Relaxed structures from a DFT study of interstitial O near the interface of amorphous Al2O3 on amorphous InGaZn4O7

They can include metastable forms and reference structures, such as a clean host or a free molecule. Learned potentials proposed many of the starting structures, and made any amorphous part.

A periodic cell (Al104Ga22In22O311Zn88, charge -2), relaxed in HSE06:
547
Lattice="11 11 0 -11 11 0 0 0 25.5228" pbc="T T T"
Al -7.39 12.362 0.013
Al 3.616 12.356 0.038
O -5.546 14.76 0.049
Zn 0.596 12.356 0.111
Zn 0.562 1.379 0.184
O -2.4 7.811 0.173
O 5.443 14.768 0.167
Zn 3.391 15.34 0.154
O -2.506 18.739 0.159
Al -0.305 4.605 0.317
Zn 2.292 6.961 0.296
Zn -0.549 18.819 0.32
Zn -0.441 7.916 0.44
Zn -5.907 8.665 0.386
Zn 5.109 8.683 0.395
Zn 2.146 17.993 0.393
Ga 6.65 11.513 0.495
Ga -4.348 11.572 0.497
Al -0.314 15.446 0.486
O 7.017 9.748 0.57
O -3.968 9.796 0.565
In -3.503 16.816 0.553
In -3.38 5.881 0.667
O 3.201 8.827 0.732
O -7.769 8.938 0.765
Zn -2.202 13.218 1.321
O 3.284 16.832 1.306
O 3.031 5.62 1.373
O -4.889 7.287 1.434
O 6 7.285 1.444
Zn 8.618 13.312 1.404
O 3.956 12.838 1.707
O -7.07 12.876 1.68
O 1.087 15.165 1.686
O -0.553 1.592 1.824
O -0.41 12.359 1.76
O -1.38 14.84 1.868
O -3.226 4.014 2.036
O -0.095 4.491 2.091
O 0.892 7.601 2.099
In 7.798 8.434 2.115
In -3.197 8.518 2.105
O 6.89 12.379 2.093
O -4.053 12.51 2.061
O 1.041 18.561 2.118
O -3.892 15.683 2.241
In 5.715 14.21 2.253
In -5.377 14.261 2.274
Zn 4.517 6.486 2.385
Zn -6.388 6.594 2.427
Zn 1.413 5.7 2.542
O -2.302 6.607 2.541
Zn -8.559 8.919 2.6
Zn 2.428 8.871 2.575
Zn 1.69 16.692 2.579
O -2.035 17.746 2.667
Zn -0.195 10.829 2.796
Zn 10.745 10.936 2.789
O -1.423 20.425 2.941
O -1.416 9.332 2.998
Zn 0.327 13.901 2.954
O 1.775 10.627 3.098
O -9.284 10.702 3.051
Ga -7.921 11.989 3.068
Ga 3.103 11.966 3.101
Zn 0.339 2.827 3.159
O 4.877 15.885 3.336
O 4.616 4.85 3.408
Zn -0.442 18.679 3.45
Zn -0.47 7.675 3.548
In -2.2 15.827 3.536
In -2.088 4.847 3.633
O 3.816 7.902 3.624
O 7.002 9.575 3.632
O -3.98 9.656 3.633
O -7.127 7.965 3.653
O 2.164 2.445 3.835
O -6.54 11.072 3.839
Zn -4.6 11.727 3.829
O 4.468 11.007 3.87
Zn 6.362 11.657 3.858
O 2.243 13.357 3.977
O 5.648 13.551 4.347
Zn 5.334 8.927 4.412
Zn -5.642 9 4.435
O -5.334 13.55 4.358
O 1.872 5.503 4.468
O 2.032 16.497 4.516
Ga -2.293 10.037 4.628
Ga 8.686 9.99 4.589
O -0.742 14.417 4.628
O -0.801 3.451 4.67
In 3.448 14.846 4.676
In 3.304 3.898 4.774
O -0.664 11.149 4.802
O 10.322 11.179 4.802
Zn -5.242 16.631 4.785
O 0.951 19.391 4.835
Zn -5.234 5.715 4.866
O 0.931 8.395 4.905
O -1.077 6.363 5.05
Zn 2.611 7.326 5.066
Zn -9.925 10.335 5.13
Zn 1.119 10.351 5.093
Zn 2.652 18.345 5.08
O -1.04 17.317 5.16
O -3.407 5.022 5.301
O -3.414 15.982 5.286
O 7.714 11.407 5.365
O -3.261 11.464 5.366
O 6.36 7.302 5.51
O -4.627 7.381 5.552
Zn -6.69 11.485 5.727
In 0.382 15.827 5.707
In 0.322 4.868 5.759
Zn 4.283 11.409 5.755
O -2.089 19.656 5.844
Ga -2.858 6.887 5.921
O -2.083 8.684 5.872
Zn -1.511 12.622 5.873
Ga -2.845 17.836 5.894
Zn 9.42 12.49 5.972
O -6.356 15.6 6.137
O 4.672 15.618 6.112
O 5.147 9.69 6.205
O -5.853 9.764 6.204
O -8.558 11.222 6.207
In -4.51 14.221 6.186
In 6.475 14.214 6.184
O 2.428 11.165 6.266
In -0.23 18.922 6.541
In -0.242 7.988 6.617
O 1.783 3.592 6.661
O 1.81 14.598 6.694
O -7.726 7.749 6.866
O 3.238 7.706 6.854
Zn -4.305 10.823 6.905
Zn 6.669 10.774 6.908
Zn 1.52 1.644 7.03
O 5.393 12.44 7.021
O -5.588 12.465 7.038
Zn 1.539 12.679 6.955
Zn 5.287 8.026 7.143
Zn -5.674 8.136 7.218
O -2.76 13.467 7.156
O 8.214 13.456 7.161
O 0.545 6.17 7.437
O 0.592 17.161 7.443
Zn -8.233 9.596 7.459
Zn 2.76 9.56 7.505
O 0.758 20.42 7.524
O -0.282 1.455 7.626
O -0.255 12.475 7.596
O 0.777 9.361 7.691
O -2.279 6.895 7.754
O -2.308 17.879 7.751
Zn 4.711 5.097 8.006
Zn 4.703 16.11 7.992
O -4.708 15.043 8.216
O 6.278 15.038 8.207
Zn 2.328 17.8 8.242
Zn 2.312 6.797 8.261
Ga 1.977 3.833 8.522
O -5.383 6.766 8.536
O 5.607 6.765 8.54
O -4.205 9.693 8.473
O 6.839 9.761 8.518
Zn -1.271 13.86 8.549
Ga 1.98 14.835 8.537
Zn -1.285 2.854 8.565
Zn -6.74 12.184 8.573
Zn 4.247 12.178 8.573
Zn 0.049 21.798 8.65
Zn 0.063 10.855 8.655
Zn -3.673 5.633 8.829
Zn 7.001 13.348 8.802
Zn -3.976 13.356 8.796
Zn -3.66 16.636 8.823
O -7.15 10.307 8.93
O 3.856 10.298 8.945
O -8.425 13.123 8.885
O 2.59 13.133 8.921
Zn -0.726 16.729 8.941
Zn -0.747 5.729 8.97
O 3.117 5.116 9.12
In -2.659 8.527 9.123
In 8.337 8.512 9.094
O 3.132 16.121 9.132
O 0.409 4.003 9.428
O -2.196 4.47 9.362
O 0.417 15.004 9.45
O -2.18 15.474 9.364
O -1.481 10.132 9.717
O 9.526 10.102 9.728
O 2.428 7.703 9.911
O -5.3 12.413 9.94
O 5.683 12.421 9.945
O 2.409 18.72 9.888
Zn -5.277 10.258 10.101
Zn 5.723 10.261 10.114
O -2.419 13.044 10.091
O 8.571 13.038 10.09
O -0.513 7.109 10.301
O -9.806 10.963 10.258
O 1.19 10.978 10.28
O -0.513 18.106 10.29
O -3.443 7.114 10.419
Zn -5.453 7.29 10.397
Zn 5.544 7.3 10.396
O -3.449 18.12 10.419
In -8.132 9.613 10.691
In 2.864 9.619 10.702
Ga -2.422 11.375 10.837
Ga 8.576 11.359 10.825
In -8.841 12.692 10.972
In 2.163 12.706 10.986
Ga -2.568 3.676 11.114
Ga 1.123 7.259 11.09
Ga -2.56 14.688 11.106
Ga 1.121 18.258 11.079
Zn 3.483 5.112 11.225
Zn 3.485 16.114 11.222
O -6.215 8.855 11.251
O 4.782 8.857 11.261
Zn 0.412 4.4 11.391
Zn -0.198 9.975 11.393
O -3.823 10.42 11.406
O 7.167 10.444 11.429
Ga -5.582 13.476 11.398
Ga 5.414 13.473 11.409
O -4.377 14.89 11.38
O 6.619 14.89 11.38
Zn 0.41 15.409 11.399
Zn -0.198 20.962 11.396
O -7.285 14.184 11.499
O 3.721 14.195 11.552
Zn -2 6.963 11.73
Zn -1.997 17.965 11.716
O -7.509 11.318 11.825
O 3.491 11.325 11.835
O -1.394 4.929 11.858
O 4.958 6.146 11.942
O -6.041 6.152 11.945
O -1.396 15.939 11.867
O 1.72 5.758 12.073
O 1.21 8.818 12.055
O 1.725 16.768 12.076
O 1.215 19.813 12.052
O 0.74 2.652 12.157
O -1.195 11.42 12.187
O 9.813 11.421 12.168
O 0.741 13.662 12.172
O -1.591 8.651 12.667
O -1.586 19.647 12.669
Zn -4.523 5.303 12.785
Zn -4.519 16.306 12.783
O -2.524 2.635 12.908
O -2.523 13.639 12.906
Zn 4.739 7.85 12.981
Zn -6.262 7.856 12.981
Zn -3.245 9.587 13.04
Zn 7.757 9.583 13.039
Ga -0.801 1.963 13.117
O -5.368 12.641 13.145
Ga -0.799 12.972 13.124
O 5.632 12.639 13.155
Al -6.879 11.538 13.425
Al 4.119 11.544 13.435
O -2.998 6.237 13.625
O -3.001 17.242 13.632
Zn 0.029 8.591 13.699
Zn 0.034 19.584 13.698
Zn -1.33 5.287 13.803
Zn -1.332 16.298 13.811
O 3.013 7.536 13.887
O 3.02 18.541 13.897
Al 2.015 6.068 14.037
Al 2.019 17.077 14.041
O -4.662 8.326 14.12
O 6.34 8.332 14.112
Ga -3.876 13.429 14.12
Ga 7.122 13.424 14.124
Zn -6.686 14.251 14.082
Zn 4.309 14.261 14.066
Zn 1.565 2.699 14.151
O 2.736 4.428 14.24
O 0.233 6.681 14.239
Zn 1.569 13.706 14.159
O -6.77 9.994 14.349
O 4.228 9.994 14.349
O -7.816 12.662 14.289
O 3.186 12.668 14.305
O -4.811 15.07 14.346
O 6.19 15.07 14.347
O 2.739 15.441 14.253
O 0.241 17.683 14.256
O 0.188 1.258 14.438
O -0.433 3.756 14.402
O 0.19 12.268 14.444
O -0.436 14.765 14.409
O -3.788 10.632 14.629
O 7.219 10.636 14.627
O 1.245 9.646 14.847
O 1.246 20.64 14.845
Al 2.858 8.927 14.945
Al -3.437 7.314 14.982
Al -8.14 8.929 14.958
Al -3.439 18.321 14.985
Al -5.212 9.76 15.27
Al 5.792 9.765 15.259
Al -10.631 11.006 15.568
Al 0.371 11.015 15.571
O -1.973 7.837 15.847
O -3.204 12.888 15.777
O 7.798 12.886 15.779
O -1.98 18.838 15.865
O 4.341 5.681 16.01
O 1.824 6 15.993
O -1.283 10.431 15.968
O 9.719 10.425 15.973
Al -2.875 11.181 15.995
Al 8.129 11.179 15.995
O 4.354 16.696 16.03
O 1.84 17.014 16.011
Al -0.23 3.787 16.119
Al 0.196 6.708 16.058
Al -0.224 14.796 16.123
Al -5.105 15.778 16.058
Al 5.896 15.773 16.063
Al 0.212 17.715 16.075
Al 2.967 4.425 16.15
O -4.176 6.369 16.247
O -6.409 14.237 16.164
O 4.594 14.248 16.166
Al 2.976 15.438 16.159
O -4.204 17.381 16.234
O 1.498 3.254 16.268
O 1.504 14.267 16.273
O -0.901 5.43 16.594
O -7.823 8.426 16.603
O 3.178 8.408 16.585
O -5.673 11.159 16.569
O 5.331 11.167 16.563
O -0.885 16.438 16.61
O -4.663 8.891 16.717
O 6.347 8.9 16.704
O -3.607 4.155 16.976
Al -1.273 8.966 16.964
O -3.6 15.167 16.974
Al -1.271 19.966 16.98
O 0.327 8.193 17.055
O -10.09 11.54 17.069
O 0.902 11.557 17.073
Al -6.161 12.777 17.119
Al 4.843 12.786 17.116
O 0.333 19.198 17.076
O -1.149 2.883 17.242
O -1.152 13.9 17.244
Al 3.499 6.484 17.397
Al 3.503 17.487 17.424
Al 1.62 1.998 17.539
Al -2.469 5.379 17.535
Al 1.625 13.011 17.542
Al -3.037 13.55 17.522
Al 7.964 13.543 17.527
Al -2.448 16.372 17.552
O -3.271 10.992 17.729
O 7.736 10.996 17.733
Al -4.594 7.456 17.813
Al 6.411 7.456 17.794
Al 1.916 8.645 17.821
Al 1.922 19.656 17.846
O 3.065 4.719 17.932
O -7.715 12.525 17.946
O 3.289 12.531 17.943
O 3.073 15.725 17.945
Al -4.928 10.239 17.994
Al 6.079 10.243 17.981
O -4.831 13.342 18.202
O 6.169 13.339 18.21
O 5.007 6.565 18.428
O -5.986 6.556 18.457
O -3.229 6.601 18.577
O 2.4 7.183 18.604
O -3.229 17.599 18.57
O 2.419 18.202 18.638
O -1.527 9.418 18.661
O -1.518 20.426 18.679
O 2.215 10.03 18.818
O 1.085 2.937 18.926
O -8.789 10.039 18.851
O 1.092 13.949 18.929
Al -0.81 3.075 19.093
O -1.852 4.57 19.086
O -5.027 8.815 19.096
O 5.982 8.818 19.076
O -2.207 12.889 19.067
O 8.79 12.892 19.076
Al -0.807 14.076 19.096
O -1.848 15.574 19.103
Al -2.065 11.129 19.229
Al 8.937 11.133 19.242
Al 3.331 11.326 19.24
O -5.915 11.133 19.335
O 5.09 11.128 19.326
Al -7.674 11.339 19.263
Al 2.496 4.186 19.489
Al 2.515 15.194 19.506
Al -5.276 14.096 19.713
Al 5.733 14.096 19.723
O 1.109 5.295 20.042
O -4.571 15.691 20.038
O -4.558 4.69 20.054
Al -5.82 5.928 20.102
Al 5.172 5.931 20.067
O 0.719 8.403 20.11
Al -1.008 8.487 20.052
O -7.073 14.096 20.09
O 3.943 14.107 20.105
O 1.134 16.307 20.052
Al -1.001 19.501 20.078
Al -2.832 5.617 20.151
O -0.327 11.24 20.243
Al -2.835 16.628 20.16
O 0.725 19.415 20.154
Al 2.007 6.952 20.307
O 10.666 11.253 20.262
Al -9.828 10.146 20.435
Al 1.178 10.131 20.407
Al 2.027 17.96 20.35
O -1.663 6.975 20.466
O -3.252 10.804 20.538
O -1.674 17.994 20.474
O 3.545 5.574 20.606
Al -5.963 8.631 20.59
Al 5.035 8.642 20.558
O 7.752 10.809 20.556
O 3.559 16.571 20.649
O -8.56 11.417 20.798
O 2.454 11.394 20.772
O -0.492 3.033 20.927
O 3.3 8.334 20.937
Al -4.895 11.341 20.884
Al 6.102 11.344 20.874
O -0.478 14.029 20.922
O -7.691 8.323 20.99
O -5.111 13.067 21.135
O 5.9 13.069 21.145
O -5.148 7.15 21.211
O 5.839 7.154 21.172
Al 0.537 4.376 21.401
Al 0.558 15.371 21.393
O -1.506 9.171 21.619
Al -0.255 12.427 21.637
O -1.49 20.187 21.649
Al -0.27 1.435 21.659
O -5.711 9.98 21.666
O 5.296 9.976 21.655
Al -6.759 13.618 21.826
Al 4.249 13.635 21.85
O 2.151 3.772 22.005
O -2.66 5.549 22.019
O 2.165 14.754 22.016
O -2.668 16.549 22.015
O 1.81 6.641 22.102
O 1.821 17.64 22.15
Al -1.992 7.296 22.185
Al -2.587 10.493 22.203
Al 8.404 10.49 22.227
Al -1.99 18.283 22.202
O 0.955 10.031 22.331
O -10.069 10.081 22.368
Al 3.26 5.336 22.474
O -1.768 12.125 22.477
O 9.222 12.136 22.517
Al 3.253 16.321 22.535
Al -8.664 11.318 22.594
Al 2.352 11.305 22.561
Al 2.953 8.076 22.704
Al -8.038 8.049 22.766
O -7.051 12.147 22.767
O 3.957 12.145 22.76
O -6.318 15.081 22.76
O 4.689 15.073 22.832
O 1.052 1.626 22.905
O -0.243 4.824 22.938
O 1.076 12.584 22.865
O -0.239 15.862 22.883
O -3.372 7.905 23.047
O 7.609 7.925 23.008
O -4.163 11.33 22.953
O 6.83 11.328 22.975
O 4.181 6.836 23.113
Al -5.035 7.2 23.119
Al 5.943 7.22 23.068
O -6.798 6.812 23.171
O -0.574 7.49 23.248
Al -2.079 4.595 23.343
O -3.454 14.378 23.347
Al -2.032 15.587 23.326
O -0.584 18.495 23.291
Al -0.381 9.297 23.359
O 3.259 9.835 23.447
Al -5.94 10.559 23.391
Al 5.059 10.563 23.381
O 7.528 14.388 23.416
Al -0.393 20.305 23.38
O -7.752 9.841 23.477
Al -3.091 12.669 23.51
Al 7.885 12.67 23.54
Al 0.806 6.361 23.627
Al 1.613 3.274 23.734
Al 1.573 14.253 23.745
Al 0.781 17.307 23.675
O 8.947 9.941 23.889
O -2.03 9.951 23.858
Al -4.983 15.184 23.942
O 2.261 5.093 24.047
O -5.241 8.875 24.099
O 5.742 8.876 24.085
Al 5.989 15.197 24.058
O 2.21 16.059 24.072
O 1.93 7.867 24.177
O -4.57 16.866 24.182
O 1.922 18.867 24.229
O -4.49 5.858 24.265
Al 7.666 8.897 24.546
Al -3.294 8.92 24.557
O -8.044 13.73 24.738
O 2.917 13.719 24.78
O 0.18 14.091 24.888
Al -8.894 9.571 25.007
Al 2.124 9.566 24.97
O -1.941 15.847 25.047
O 0.354 3.18 25.052
O -1.919 4.778 25.113
O 0.307 9.525 25.053
O -5.948 11.434 25.073
O 5.051 11.422 25.07
O 0.276 20.509 25.095
O -2.959 12.468 25.22
O 8.029 12.475 25.257
O 0.36 6.166 25.401
O -8.849 11.338 25.447
O 2.205 11.295 25.449
O 0.291 17.103 25.448
Zn 3.571 4.38 25.508
